Relaxed point defects in Cd2Ta2O7 (Fd-3m)

Each is one defect in a periodic cell, named by the atoms that it adds and removes. Nearby atoms may have rearranged, and its site needn't be the most stable one. Unless it was free, the lattice is the bulk crystal's, which may come from another functional.

One O vacancy (Cd16O55Ta16), relaxed in r2SCAN:
87
Lattice="0 10.3915 0 -10.3915 0 0 0 0 10.3915" pbc="T T T"
Cd -10.364 0.035 0.023
Ta -5.196 0.001 0
Cd -7.813 2.593 0.04
Ta -2.601 2.6 0.002
Ta -0.002 5.199 0.001
O -1.304 3.901 0.708
O -6.499 9.096 0.713
O -5.918 1.299 1.297
O -1.888 1.304 1.303
O -3.906 3.306 1.296
O -9.096 4.475 1.3
O -7.088 6.491 1.301
O -3.896 6.495 1.3
O -0.709 6.498 1.296
O -9.092 8.508 1.296
O -3.898 9.684 1.299
O -6.511 3.885 1.888
O -1.299 9.098 1.886
Cd -7.812 0.023 2.564
Cd -10.361 2.562 2.568
Ta -5.199 2.599 2.601
Ta -7.797 5.197 2.602
Cd -2.589 5.196 2.597
Ta -10.39 7.799 2.596
Cd -5.194 7.794 2.604
Ta -2.602 10.39 2.601
O -3.902 1.299 3.304
O -9.097 6.495 3.303
O -1.301 0.71 3.898
O -6.501 1.887 3.894
O -8.508 3.898 3.901
O -4.495 3.897 3.894
O -1.291 3.889 3.887
O -6.498 5.897 3.897
O -1.302 7.09 3.89
O -9.686 9.096 3.894
O -6.498 9.096 3.892
O -3.303 9.093 3.897
O -9.096 1.3 4.484
O -3.901 6.496 4.486
Ta -0.001 0.001 5.199
Ta -7.793 2.598 5.199
Cd -2.594 2.598 5.191
Cd -10.39 5.189 5.189
Ta -5.195 5.197 5.197
Cd -7.79 7.795 5.2
Ta -2.594 7.791 5.193
Cd -5.202 10.388 5.198
O -6.494 3.895 5.902
O -1.299 9.091 5.899
O -7.089 1.298 6.497
O -3.898 1.297 6.495
O -0.709 1.298 6.497
O -9.091 3.299 6.502
O -3.895 4.484 6.49
O -9.095 6.49 6.496
O -5.907 6.495 6.494
O -1.889 6.491 6.491
O -3.895 8.501 6.494
O -9.092 9.681 6.493
O -1.299 3.893 7.088
O -6.495 9.091 7.085
Ta -7.796 -0.001 7.797
Cd -5.195 2.605 7.791
Ta -0.002 2.599 7.799
Cd -7.788 5.194 7.793
Ta -2.599 5.194 7.792
Ta -5.193 7.797 7.79
Cd -0.006 7.791 7.794
Cd -2.596 10.388 7.793
O -9.1 1.29 8.513
O -3.895 6.495 8.5
O -6.498 0.706 9.094
O -1.298 1.888 9.099
O -9.681 3.89 9.1
O -6.495 3.896 9.096
O -3.306 3.896 9.091
O -1.295 5.899 9.087
O -6.489 7.085 9.095
O -8.498 9.088 9.092
O -4.491 9.091 9.095
O -1.292 9.1 9.095
O -3.9 1.299 9.685
O -9.091 6.492 9.686
Cd -5.189 5.2 10.381
Ta -7.788 7.79 10.389
Cd -2.598 7.802 10.388
